Relaxed structures from a DFT study of Fe on Cu's site at the 1/2⟨110⟩ 60° dislocation in Cu (Fm-3m)

They can include metastable forms and reference structures, such as a clean host or a free molecule. Learned potentials proposed many of the starting structures, and made any amorphous part.

The defect in the dipole's cell (Cu629Fe, net moment 2.6 μB), relaxed in PBEsol with the first 432 atoms held:
630
Lattice="38.3183 0 -0.6299 1.134 24.7042 0.6525 0 0 7.559" pbc="T T T"
Cu 18.339 0.992 -0.262
Cu 37.302 9.267 -0.253
Cu 22.832 0.849 -0.23
Cu 27.319 0.823 -0.156
Cu 19.851 2.97 -0.183
Cu 31.819 0.883 -0.057
Cu 24.316 2.868 -0.147
Cu 28.772 2.868 -0.083
Cu 21.376 4.965 -0.121
Cu 16.905 5.121 -0.135
Cu 18.603 7.118 -0.092
Cu 35.933 7.139 -0.117
Cu 36.321 1.027 0.007
Cu 33.232 2.956 -0.027
Cu 37.722 3.107 0.033
Cu 34.618 5.036 -0.019
Cu 1.882 7.311 0.271
Cu 22.476 23.546 0.329
Cu 26.986 23.493 0.387
Cu 31.522 23.528 0.525
Cu 34.638 21.572 0.59
Cu 36.044 23.65 0.636
Cu 2.519 1.179 0.718
Cu 0.779 5.183 0.729
Cu 37.773 19.651 0.664
Cu 39.147 21.733 0.676
Cu 3.948 3.23 0.837
Cu 36.519 17.538 0.844
Cu 7.054 1.239 0.867
Cu 38.01 13.446 0.908
Cu 20.588 0.906 1.011
Cu 16.083 1.089 0.986
Cu 11.574 1.232 0.953
Cu 8.514 3.272 1.002
Cu 5.376 5.264 1.049
Cu 25.073 0.823 1.06
Cu 22.087 2.905 1.091
Cu 26.544 2.857 1.143
Cu 17.604 3.058 1.067
Cu 13.071 3.241 1.051
Cu 19.151 5.034 1.129
Cu 14.624 5.216 1.125
Cu 9.965 5.306 1.124
Cu 38.073 7.225 1.056
Cu 29.57 0.842 1.157
Cu 34.068 0.947 1.237
Cu 31.001 2.902 1.207
Cu 16.478 7.215 1.163
Cu 8.213 7.37 1.197
Cu 12.332 7.409 1.169
Cu 18.027 9.23 1.212
Cu 13.807 9.441 1.219
Cu 9.595 9.493 1.25
Cu 35.471 3.026 1.258
Cu 36.843 5.107 1.274
Cu 5.38 9.435 1.33
Cu 6.79 11.538 1.327
Cu 15.279 11.455 1.26
Cu 11.032 11.574 1.276
Cu 16.753 13.47 1.3
Cu 8.23 13.638 1.325
Cu 12.496 13.624 1.302
Cu 9.696 15.72 1.333
Cu 13.987 15.659 1.337
Cu 6.839 17.767 1.347
Cu 3.883 19.775 1.335
Cu 2.234 23.81 1.326
Cu 4.005 7.338 1.35
Cu 2.533 11.462 1.442
Cu 3.964 13.57 1.393
Cu 1.111 15.571 1.445
Cu 5.401 15.675 1.358
Cu 2.503 17.683 1.365
Cu 15.524 17.684 1.382
Cu 11.186 17.778 1.36
Cu 17.148 19.687 1.429
Cu 8.288 19.837 1.367
Cu 12.703 19.811 1.406
Cu 5.296 21.849 1.355
Cu 9.753 21.882 1.421
Cu 6.732 23.905 1.412
Cu 1.119 9.351 1.524
Cu 18.7 21.659 1.49
Cu 14.21 21.822 1.469
Cu 15.713 23.815 1.548
Cu 11.227 23.913 1.505
Cu 24.729 23.501 1.611
Cu 20.22 23.628 1.573
Cu 29.252 23.505 1.707
Cu 0.26 1.11 1.93
Cu 35.528 19.575 1.856
Cu 36.899 21.653 1.904
Cu 33.785 23.576 1.852
Cu 38.3 23.733 1.927
Cu 1.669 3.186 1.986
Cu 38.663 17.619 2.031
Cu 4.785 1.219 2.052
Cu 9.318 1.248 2.18
Cu 13.827 1.177 2.232
Cu 6.231 3.251 2.2
Cu 3.078 5.236 2.17
Cu 38.716 11.397 2.162
Cu 37.29 15.494 2.156
Cu 22.832 0.849 2.29
Cu 18.339 0.992 2.257
Cu 19.851 2.97 2.336
Cu 15.343 3.156 2.32
Cu 10.794 3.279 2.294
Cu 37.302 9.267 2.267
Cu 27.319 0.823 2.363
Cu 24.316 2.868 2.373
Cu 28.772 2.868 2.437
Cu 21.376 4.965 2.399
Cu 16.905 5.121 2.384
Cu 7.662 5.286 2.365
Cu 12.299 5.29 2.387
Cu 18.603 7.118 2.427
Cu 35.933 7.139 2.403
Cu 14.389 7.326 2.424
Cu 10.282 7.41 2.438
Cu 31.819 0.883 2.463
Cu 36.321 1.027 2.526
Cu 33.232 2.956 2.492
Cu 34.618 5.036 2.501
Cu 6.117 7.343 2.503
Cu 15.915 9.339 2.473
Cu 7.49 9.461 2.54
Cu 11.7 9.499 2.49
Cu 17.398 11.351 2.517
Cu 13.156 11.537 2.525
Cu 37.722 3.107 2.552
Cu 4.665 11.505 2.634
Cu 8.911 11.566 2.556
Cu 6.098 13.609 2.611
Cu 10.362 13.648 2.569
Cu 14.627 13.561 2.56
Cu 16.121 15.583 2.602
Cu 7.548 15.706 2.6
Cu 11.843 15.705 2.593
Cu 4.669 17.732 2.61
Cu 13.359 17.744 2.632
Cu 9.011 17.784 2.611
Cu 1.675 19.72 2.579
Cu 6.086 19.815 2.609
Cu 10.493 19.836 2.647
Cu 3.066 21.799 2.589
Cu 7.524 21.876 2.647
Cu 4.482 23.87 2.623
Cu 3.256 9.406 2.669
Cu 1.828 13.517 2.715
Cu 3.254 15.63 2.651
Cu 17.672 17.601 2.65
Cu 19.401 19.596 2.692
Cu 14.919 19.76 2.68
Cu 16.449 21.751 2.742
Cu 11.98 21.866 2.709
Cu 8.982 23.918 2.724
Cu 1.882 7.311 2.79
Cu 20.964 21.561 2.758
Cu 22.476 23.546 2.849
Cu 17.964 23.725 2.821
Cu 13.468 23.881 2.791
Cu 26.986 23.493 2.907
Cu 31.522 23.528 3.045
Cu 34.638 21.572 3.11
Cu 2.519 1.179 3.238
Cu 0.779 5.183 3.249
Cu 37.773 19.651 3.183
Cu 39.147 21.733 3.195
Cu 36.044 23.65 3.156
Cu 7.054 1.239 3.387
Cu 3.948 3.23 3.357
Cu 38.01 13.446 3.427
Cu 36.519 17.538 3.364
Cu 20.588 0.906 3.531
Cu 16.083 1.089 3.505
Cu 11.574 1.232 3.472
Cu 8.514 3.272 3.521
Cu 25.073 0.823 3.579
Cu 22.087 2.905 3.61
Cu 17.604 3.058 3.587
Cu 13.071 3.241 3.571
Cu 19.151 5.034 3.649
Cu 14.624 5.216 3.644
Cu 5.376 5.264 3.569
Cu 9.965 5.306 3.644
Cu 38.073 7.225 3.576
Cu 29.57 0.842 3.676
Cu 26.544 2.857 3.662
Cu 31.001 2.902 3.727
Cu 16.478 7.215 3.683
Cu 8.213 7.37 3.717
Cu 12.332 7.409 3.689
Cu 18.027 9.23 3.732
Cu 13.807 9.441 3.739
Cu 34.068 0.947 3.757
Cu 35.471 3.026 3.777
Cu 36.843 5.107 3.793
Cu 5.38 9.435 3.849
Cu 9.595 9.493 3.769
Cu 6.79 11.538 3.847
Cu 15.279 11.455 3.779
Cu 11.032 11.574 3.796
Cu 16.753 13.47 3.819
Cu 8.23 13.638 3.844
Cu 12.496 13.624 3.822
Cu 2.234 23.81 3.846
Cu 4.005 7.338 3.87
Cu 3.964 13.57 3.913
Cu 5.401 15.675 3.878
Cu 9.696 15.72 3.853
Cu 13.987 15.659 3.857
Cu 2.503 17.683 3.885
Cu 15.524 17.684 3.902
Cu 6.839 17.767 3.866
Cu 11.186 17.778 3.88
Cu 17.148 19.687 3.948
Cu 3.883 19.775 3.854
Cu 8.288 19.837 3.887
Cu 12.703 19.811 3.925
Cu 5.296 21.849 3.875
Cu 9.753 21.882 3.941
Cu 6.732 23.905 3.932
Cu 1.119 9.351 4.043
Cu 2.533 11.462 3.961
Cu 1.111 15.571 3.965
Cu 18.7 21.659 4.01
Cu 14.21 21.822 3.989
Cu 11.227 23.913 4.024
Cu 24.729 23.501 4.13
Cu 20.22 23.628 4.093
Cu 15.713 23.815 4.068
Cu 29.252 23.505 4.226
Cu 0.26 1.11 4.449
Cu 35.528 19.575 4.376
Cu 36.899 21.653 4.424
Cu 33.785 23.576 4.372
Cu 38.3 23.733 4.447
Cu 1.669 3.186 4.505
Cu 38.663 17.619 4.55
Cu 4.785 1.219 4.571
Cu 9.318 1.248 4.7
Cu 6.231 3.251 4.719
Cu 3.078 5.236 4.69
Cu 38.716 11.397 4.681
Cu 37.29 15.494 4.676
Cu 22.832 0.849 4.81
Cu 18.339 0.992 4.777
Cu 13.827 1.177 4.751
Cu 15.343 3.156 4.84
Cu 10.794 3.279 4.814
Cu 37.302 9.267 4.786
Cu 27.319 0.823 4.883
Cu 24.316 2.868 4.892
Cu 19.851 2.97 4.856
Cu 21.376 4.965 4.919
Cu 16.905 5.121 4.904
Cu 7.662 5.286 4.885
Cu 12.299 5.29 4.907
Cu 18.603 7.118 4.947
Cu 35.933 7.139 4.922
Cu 14.389 7.326 4.943
Cu 31.819 0.883 4.982
Cu 36.321 1.027 5.046
Cu 28.772 2.868 4.956
Cu 33.232 2.956 5.012
Cu 34.618 5.036 5.02
Cu 6.117 7.343 5.022
Cu 10.282 7.41 4.958
Cu 15.915 9.339 4.992
Cu 11.7 9.499 5.01
Cu 17.398 11.351 5.037
Cu 13.156 11.537 5.045
Cu 37.722 3.107 5.072
Cu 7.49 9.461 5.06
Cu 8.911 11.566 5.076
Cu 6.098 13.609 5.131
Cu 10.362 13.648 5.089
Cu 14.627 13.561 5.08
Cu 16.121 15.583 5.122
Cu 7.548 15.706 5.12
Cu 11.843 15.705 5.113
Cu 4.669 17.732 5.129
Cu 9.011 17.784 5.13
Cu 1.675 19.72 5.099
Cu 6.086 19.815 5.129
Cu 3.066 21.799 5.109
Cu 4.482 23.87 5.142
Cu 3.256 9.406 5.188
Cu 4.665 11.505 5.153
Cu 1.828 13.517 5.234
Cu 3.254 15.63 5.17
Cu 17.672 17.601 5.17
Cu 13.359 17.744 5.151
Cu 19.401 19.596 5.211
Cu 10.493 19.836 5.167
Cu 14.919 19.76 5.199
Cu 7.524 21.876 5.167
Cu 11.98 21.866 5.229
Cu 8.982 23.918 5.244
Cu 1.882 7.311 5.31
Cu 20.964 21.561 5.278
Cu 16.449 21.751 5.262
Cu 17.964 23.725 5.341
Cu 13.468 23.881 5.311
Cu 22.476 23.546 5.368
Cu 26.986 23.493 5.427
Cu 34.638 21.571 5.63
Cu 31.522 23.528 5.564
Cu 37.773 19.651 5.703
Cu 39.147 21.733 5.715
Cu 36.044 23.65 5.675
Cu 2.519 1.179 5.758
Cu 0.779 5.183 5.768
Cu 7.054 1.239 5.907
Cu 3.948 3.23 5.877
Cu 38.01 13.446 5.947
Cu 36.519 17.538 5.883
Cu 16.083 1.089 6.025
Cu 11.574 1.232 5.992
Cu 8.514 3.272 6.041
Cu 25.073 0.823 6.099
Cu 20.588 0.906 6.05
Cu 22.087 2.905 6.13
Cu 17.604 3.058 6.107
Cu 13.071 3.241 6.09
Cu 5.376 5.264 6.088
Cu 38.073 7.225 6.096
Cu 29.57 0.842 6.196
Cu 26.544 2.857 6.182
Cu 31.001 2.902 6.247
Cu 19.151 5.034 6.168
Cu 14.624 5.216 6.164
Cu 9.965 5.306 6.164
Cu 16.478 7.215 6.202
Cu 8.213 7.37 6.236
Cu 12.332 7.409 6.209
Cu 34.068 0.947 6.277
Cu 35.471 3.026 6.297
Cu 36.843 5.107 6.313
Cu 18.027 9.23 6.251
Cu 13.807 9.441 6.258
Cu 9.595 9.493 6.289
Cu 15.279 11.455 6.299
Cu 11.032 11.574 6.316
Cu 16.753 13.47 6.339
Cu 12.496 13.624 6.342
Cu 4.005 7.338 6.389
Cu 5.38 9.435 6.369
Cu 6.79 11.538 6.367
Cu 3.964 13.57 6.433
Cu 8.23 13.638 6.364
Cu 5.401 15.675 6.397
Cu 9.696 15.72 6.373
Cu 13.987 15.659 6.377
Cu 2.503 17.683 6.404
Cu 15.524 17.684 6.422
Cu 6.839 17.767 6.386
Cu 11.186 17.778 6.4
Cu 3.883 19.775 6.374
Cu 8.288 19.837 6.406
Cu 12.703 19.811 6.445
Cu 5.296 21.849 6.395
Cu 2.234 23.81 6.365
Cu 2.533 11.462 6.481
Cu 1.111 15.571 6.484
Cu 17.148 19.687 6.468
Cu 18.7 21.659 6.53
Cu 14.21 21.822 6.509
Cu 9.753 21.882 6.461
Cu 6.732 23.905 6.452
Cu 11.227 23.913 6.544
Cu 1.119 9.351 6.563
Cu 24.729 23.501 6.65
Cu 20.22 23.628 6.614
Cu 15.713 23.815 6.588
Cu 29.252 23.505 6.746
Cu 35.528 19.575 6.895
Cu 36.899 21.653 6.944
Cu 33.785 23.576 6.892
Cu 0.26 1.11 6.969
Cu 1.669 3.186 7.025
Cu 38.3 23.733 6.966
Cu 4.785 1.219 7.091
Cu 38.663 17.619 7.07
Cu 9.318 1.248 7.22
Cu 6.231 3.251 7.239
Cu 3.078 5.236 7.209
Cu 38.716 11.397 7.201
Cu 37.29 15.494 7.196
Cu 13.827 1.177 7.271
Cu 10.794 3.279 7.334
Cu 15.343 3.156 7.359
Cu 7.662 5.286 7.405
Cu 12.299 5.29 7.426
Cu 6.117 7.343 7.542
Cu 14.389 7.326 7.463
Cu 10.282 7.41 7.478
Cu 15.915 9.339 7.512
Cu 11.7 9.499 7.53
Cu 7.49 9.461 7.58
Cu 17.398 11.351 7.556
Cu 13.156 11.537 7.565
Cu 8.911 11.566 7.595
Cu 10.362 13.648 7.61
Cu 14.627 13.561 7.599
Cu 16.121 15.583 7.641
Cu 7.548 15.706 7.64
Cu 11.843 15.705 7.633
Cu 4.669 17.732 7.649
Cu 1.675 19.72 7.619
Cu 6.086 19.815 7.648
Cu 3.066 21.799 7.628
Cu 3.256 9.406 7.708
Cu 4.665 11.505 7.673
Cu 6.098 13.609 7.651
Cu 3.254 15.63 7.69
Cu 17.672 17.601 7.689
Cu 13.359 17.744 7.671
Cu 9.011 17.784 7.651
Cu 19.401 19.596 7.732
Cu 10.493 19.836 7.686
Cu 14.919 19.76 7.72
Cu 7.524 21.876 7.688
Cu 11.98 21.866 7.75
Cu 4.482 23.87 7.662
Cu 1.828 13.517 7.754
Cu 20.964 21.561 7.798
Cu 16.449 21.751 7.781
Cu 8.982 23.918 7.763
Cu 13.468 23.881 7.83
Cu 17.964 23.725 7.86
Cu 34.448 11.238 -0.177
Cu 25.798 4.902 -0.086
Cu 22.923 6.984 -0.073
Cu 27.272 6.957 -0.053
Cu 31.613 7.018 -0.056
Cu 33.022 9.123 -0.105
Cu 30.177 11.139 -0.063
Cu 31.608 13.244 -0.091
Cu 30.205 4.934 -0.049
Cu 24.433 9.027 -0.037
Cu 28.73 9.04 -0.047
Cu 20.152 9.136 -0.045
Cu 25.913 11.094 -0.017
Cu 21.645 11.16 -0.005
Cu 23.115 13.19 0.029
Fe 27.36 13.181 -0.006
Cu 28.776 15.284 0.007
Cu 30.151 17.402 0.035
Cu 24.567 15.238 0.062
Cu 20.353 15.375 0.082
Cu 25.973 17.34 0.115
Cu 21.869 17.389 0.131
Cu 24.025 19.441 0.169
Cu 28.65 19.459 0.2
Cu 25.515 21.459 0.268
Cu 33.239 19.514 0.437
Cu 30.079 21.493 0.379
Cu 36.582 11.314 0.998
Cu 35.155 15.408 1.004
Cu 35.165 9.186 1.094
Cu 33.741 13.292 1.095
Cu 23.591 4.921 1.155
Cu 28.002 4.906 1.194
Cu 32.409 4.977 1.225
Cu 20.757 7.04 1.176
Cu 25.098 6.959 1.198
Cu 29.444 6.98 1.21
Cu 33.778 7.071 1.185
Cu 26.582 9.021 1.222
Cu 22.289 9.068 1.22
Cu 30.877 9.075 1.192
Cu 28.044 11.107 1.227
Cu 32.312 11.181 1.15
Cu 29.483 13.209 1.221
Cu 30.89 15.311 1.211
Cu 32.264 17.403 1.167
Cu 23.778 11.107 1.252
Cu 19.518 11.246 1.256
Cu 25.238 13.165 1.276
Cu 20.993 13.262 1.296
Cu 22.46 15.28 1.335
Cu 26.671 15.254 1.299
Cu 18.243 15.486 1.345
Cu 23.921 17.324 1.385
Cu 28.049 17.379 1.352
Cu 19.789 17.499 1.393
Cu 26.354 19.437 1.434
Cu 21.693 19.502 1.431
Cu 30.937 19.482 1.534
Cu 23.238 21.484 1.508
Cu 27.796 21.473 1.567
Cu 32.363 21.517 1.75
Cu 34.39 17.447 2.241
Cu 34.447 11.238 2.343
Cu 35.877 13.363 2.26
Cu 25.798 4.902 2.434
Cu 22.925 6.986 2.447
Cu 33.023 9.122 2.414
Cu 31.612 13.244 2.431
Cu 33.018 15.345 2.382
Cu 30.205 4.932 2.47
Cu 27.272 6.958 2.467
Cu 31.613 7.019 2.464
Cu 24.435 9.03 2.483
Cu 28.731 9.037 2.474
Cu 20.152 9.136 2.474
Cu 25.912 11.092 2.504
Cu 30.177 11.139 2.457
Cu 21.646 11.16 2.515
Cu 27.36 13.18 2.51
Cu 28.777 15.286 2.527
Cu 23.112 13.19 2.551
Cu 18.871 13.364 2.558
Cu 24.567 15.238 2.581
Cu 20.353 15.375 2.602
Cu 25.973 17.34 2.635
Cu 30.15 17.398 2.555
Cu 21.868 17.389 2.651
Cu 24.025 19.441 2.69
Cu 28.65 19.46 2.72
Cu 25.515 21.46 2.786
Cu 30.079 21.493 2.898
Cu 33.24 19.515 2.957
Cu 36.583 11.314 3.517
Cu 35.155 15.408 3.523
Cu 35.165 9.186 3.614
Cu 33.747 13.293 3.615
Cu 23.59 4.921 3.674
Cu 28.002 4.907 3.714
Cu 32.408 4.977 3.744
Cu 20.756 7.039 3.696
Cu 25.098 6.959 3.718
Cu 29.446 6.976 3.73
Cu 33.778 7.071 3.705
Cu 26.583 9.022 3.742
Cu 22.289 9.067 3.739
Cu 30.877 9.075 3.711
Cu 28.044 11.108 3.746
Cu 32.311 11.181 3.67
Cu 29.481 13.21 3.74
Cu 30.89 15.31 3.731
Cu 32.265 17.403 3.687
Cu 23.778 11.108 3.772
Cu 19.519 11.246 3.776
Cu 25.24 13.165 3.795
Cu 20.987 13.262 3.815
Cu 26.672 15.254 3.82
Cu 22.46 15.279 3.855
Cu 18.242 15.485 3.864
Cu 23.921 17.323 3.905
Cu 28.049 17.378 3.871
Cu 19.789 17.499 3.913
Cu 26.354 19.442 3.953
Cu 21.692 19.503 3.95
Cu 23.237 21.486 4.028
Cu 30.936 19.481 4.053
Cu 27.797 21.473 4.087
Cu 32.362 21.516 4.27
Cu 35.878 13.363 4.782
Cu 34.39 17.447 4.761
Cu 33.023 9.122 4.934
Cu 34.447 11.239 4.863
Cu 31.611 13.243 4.946
Cu 33.018 15.345 4.902
Cu 25.798 4.902 4.953
Cu 30.205 4.932 4.991
Cu 22.925 6.986 4.966
Cu 27.272 6.958 4.986
Cu 31.613 7.019 4.983
Cu 24.435 9.03 5.002
Cu 28.731 9.038 4.991
Cu 20.152 9.136 4.994
Cu 25.912 11.093 5.023
Cu 30.177 11.138 4.976
Cu 21.646 11.16 5.035
Cu 27.36 13.18 5.037
Cu 28.777 15.286 5.045
Cu 23.112 13.19 5.066
Cu 18.871 13.364 5.08
Cu 24.568 15.238 5.101
Cu 20.353 15.375 5.121
Cu 30.15 17.399 5.074
Cu 25.973 17.344 5.152
Cu 21.868 17.389 5.171
Cu 24.025 19.441 5.207
Cu 28.65 19.459 5.239
Cu 25.515 21.46 5.308
Cu 30.079 21.493 5.418
Cu 33.239 19.514 5.477
Cu 36.582 11.314 6.036
Cu 35.156 15.408 6.043
Cu 35.165 9.186 6.134
Cu 33.74 13.293 6.134
Cu 23.591 4.921 6.194
Cu 28.003 4.906 6.233
Cu 20.756 7.04 6.215
Cu 25.098 6.959 6.237
Cu 29.444 6.981 6.249
Cu 33.778 7.071 6.225
Cu 30.877 9.075 6.231
Cu 32.312 11.181 6.189
Cu 32.264 17.402 6.207
Cu 32.409 4.978 6.264
Cu 26.582 9.021 6.261
Cu 22.289 9.067 6.259
Cu 23.778 11.107 6.292
Cu 28.044 11.109 6.266
Cu 19.518 11.246 6.295
Cu 25.237 13.166 6.314
Cu 29.482 13.21 6.259
Cu 20.992 13.262 6.335
Cu 26.672 15.256 6.339
Cu 30.891 15.311 6.251
Cu 22.46 15.28 6.374
Cu 18.243 15.486 6.384
Cu 23.921 17.324 6.424
Cu 28.049 17.379 6.391
Cu 19.79 17.498 6.433
Cu 26.354 19.437 6.474
Cu 21.693 19.502 6.47
Cu 23.237 21.484 6.547
Cu 30.938 19.483 6.572
Cu 27.796 21.473 6.606
Cu 32.363 21.518 6.79
Cu 35.876 13.363 7.301
Cu 34.39 17.447 7.28
Cu 33.019 15.345 7.422
Cu 18.873 13.364 7.598
